Relaxed surfaces of LaSrCuS3 (Pnma)

Miller indices refer to the conventional cell with roughly a = 8.2 Å, b = 4.1 Å, c = 16.1 Å. A slab's termination, or an adsorbate's site, needn't be the most stable one. Unless it was free, the lattice is the bulk crystal's, which may come from another functional.

A (001) slab (4 Cu, 4 La, 12 S and 4 Sr atoms), relaxed in r2SCAN with the first 9 atoms held:
24
Lattice="4.1101 0 0 0 8.1966 0 0 0 30.2394" pbc="T T F"
La 1.028 2.097 13.011
S 1.028 7.166 13.373
S 3.083 4.056 13.904
Cu 1.028 5.106 14.47
Sr 3.083 7.46 15.769
S 1.028 1.458 15.856
S 1.028 5.556 16.782
Sr 3.083 3.362 16.868
Cu 1.028 1.008 18.167
S 3.083 2.672 7.874
Sr 1.028 4.738 8.03
S 3.083 6.74 8.726
Sr 1.028 0.765 8.91
Cu 3.083 3.072 10.169
S 1.028 4.146 10.847
S 3.083 1.027 11.294
La 3.083 6.128 11.654
S 3.083 8.17 18.766
S 1.028 3.089 19.22
La 1.028 6.128 19.705
La 3.083 2.041 20.861
S 3.083 5.116 21.387
S 1.028 0.195 21.931
Cu 3.083 7.307 21.978

A (101) slab (8 Cu, 8 La, 24 S and 8 Sr atoms), relaxed in r2SCAN:
48
Lattice="4.1101 0 0 0 17.8869 0 0 0 30.8379" pbc="T T F"
S 1.028 8.603 7.909
S 3.083 15.194 8.646
Sr 3.083 10.263 8.905
S 3.083 4.607 9.545
La 1.028 6.705 9.787
Cu 3.083 16.929 10.08
La 1.028 14.497 10.325
Sr 1.028 2.629 10.486
S 1.028 11.621 10.755
S 1.028 17.541 10.964
S 3.083 8.372 11.147
Cu 1.028 9.441 11.677
Cu 3.083 4.758 11.885
S 3.083 14.648 12.503
S 3.083 2.459 12.558
S 1.028 5.674 12.645
Sr 3.083 11.648 13.028
La 3.083 17.534 13.248
Cu 1.028 14.624 13.645
La 3.083 7.393 13.951
S 1.028 9.426 14.015
Sr 1.028 3.409 14.603
S 1.028 12.721 14.999
S 1.028 16.54 14.966
S 3.083 5.166 15.839
S 3.083 1.347 15.872
Sr 3.083 14.477 16.235
S 3.083 8.461 16.823
La 1.028 10.494 16.887
Cu 3.083 3.263 17.193
La 1.028 0.353 17.59
Sr 1.028 6.239 17.81
S 3.083 12.213 18.193
S 1.028 3.239 18.334
S 1.028 15.427 18.28
Cu 1.028 13.129 18.952
Cu 3.083 8.446 19.161
S 1.028 9.515 19.691
S 3.083 0.346 19.874
S 3.083 6.266 20.083
Sr 3.083 15.258 20.352
La 3.083 3.39 20.513
Cu 1.028 0.958 20.758
La 3.083 11.182 21.051
S 1.028 13.28 21.293
Sr 1.028 7.624 21.933
S 1.028 2.693 22.192
S 3.083 9.284 22.929

A (100) slab (8 Cu, 8 La, 24 S and 8 Sr atoms), relaxed in r2SCAN:
48
Lattice="4.1101 0 0 0 15.8983 0 0 0 31.9479" pbc="T T F"
S 1.028 6.09 7.922
Sr 1.028 3.319 8.665
S 3.083 1.017 8.775
Cu 1.028 10.549 9.032
S 1.028 12.668 9.03
La 3.083 6.977 9.543
La 1.028 15.241 9.98
S 1.028 8.941 10.421
S 3.083 4.283 10.507
Cu 3.083 1.974 10.899
Sr 3.083 11.52 11.028
S 3.083 14.354 11.926
S 1.028 1.532 12.012
Sr 1.028 4.521 12.654
S 3.083 6.964 12.852
Cu 1.028 13.732 12.925
S 1.028 11.407 13.256
La 3.083 0.678 13.954
La 1.028 8.612 13.967
S 3.083 3.552 14.557
Cu 3.083 5.877 14.928
S 1.028 14.832 14.98
Sr 3.083 12.424 15.199
S 3.083 9.485 15.939
S 1.028 6.414 16.009
Sr 1.028 3.474 16.749
S 3.083 1.066 16.968
Cu 1.028 10.022 17.02
S 1.028 12.346 17.391
La 3.083 7.286 17.981
La 1.028 15.22 17.994
S 3.083 4.492 18.692
Cu 3.083 2.166 19.022
S 1.028 8.935 19.096
Sr 3.083 11.377 19.294
S 3.083 14.366 19.936
S 1.028 1.544 20.022
Sr 1.028 4.378 20.919
Cu 1.028 13.925 21.049
S 1.028 11.615 21.441
S 3.083 6.958 21.527
La 3.083 0.657 21.968
La 1.028 8.921 22.405
S 3.083 3.23 22.918
Cu 3.083 5.349 22.916
S 1.028 14.881 23.173
Sr 3.083 12.58 23.283
S 3.083 9.808 24.026

A (111) slab (12 Cu, 12 La, 36 S and 12 Sr atoms), relaxed in r2SCAN with the first 28 atoms held:
72
Lattice="9.1694 0 0 1.8423 16.3173 0 0 0 27.2701" pbc="T T F"
S 6.888 9.264 11.632
Cu 5.065 14.141 11.821
Cu 5.946 2.176 11.869
S 4.124 7.054 12.058
Sr 2.04 12.699 12.291
S 9.592 6.436 12.37
S 7.788 0.899 12.522
S 6.348 4.384 12.586
Cu 8.729 10.125 12.779
S 4.086 1.317 13.073
S 8.327 12.423 13.103
Sr 3.466 4.276 13.437
La 6.92 7.091 13.506
La 7.755 15.259 13.464
La 1.414 0.231 13.806
La 2.249 8.399 13.764
Sr 5.704 11.214 13.833
S 0.842 3.067 14.167
S 5.083 14.173 14.197
Cu 9.61 5.365 14.491
S 2.821 11.106 14.684
S 10.551 14.591 14.748
S 8.747 9.054 14.9
Sr 7.129 2.791 14.979
S 5.045 8.436 15.212
Cu 4.104 1.349 15.449
Cu 3.223 13.314 15.401
S 2.282 6.226 15.638
Sr 1.383 4.532 8.12
S 8.394 10.149 8.3
S 0.462 1.788 8.716
Cu 7.776 3.063 8.816
S 2.588 7.175 8.85
S 7.98 5.357 8.923
S 5.869 2.1 9.494
Cu 10.008 11.102 9.518
S 10.045 13.34 9.61
La 9.035 8.057 9.842
La 9.774 16.077 9.92
Sr 5.274 4.989 9.955
Sr 7.374 12.216 10.218
La 3.314 1.008 10.309
La 4.125 9.263 10.335
S 2.661 3.871 10.6
S 6.887 15.076 10.681
Cu 2.292 6.185 10.938
S 4.599 11.907 11.094
S 3.238 15.48 11.199
S 1.516 9.889 11.356
Sr 8.976 3.63 11.507
Sr 9.362 11.86 15.763
S 7.654 5.601 15.914
S 5.931 0.01 16.071
S 4.571 3.583 16.176
Cu 6.877 9.305 16.332
S 2.282 0.414 16.589
S 6.508 11.619 16.67
La 5.044 6.227 16.935
La 5.855 14.483 16.961
Sr 1.795 3.274 17.052
Sr 3.895 10.501 17.315
La 10.407 15.73 17.35
La 9.304 7.433 17.428
S 8.293 2.15 17.66
Cu 8.331 4.388 17.752
S 3.301 13.39 17.776
S 1.189 10.133 18.347
S 6.581 8.315 18.42
Cu 10.563 12.427 18.454
S 8.707 13.702 18.554
S 0.775 5.341 18.97
Sr 7.786 10.958 19.15
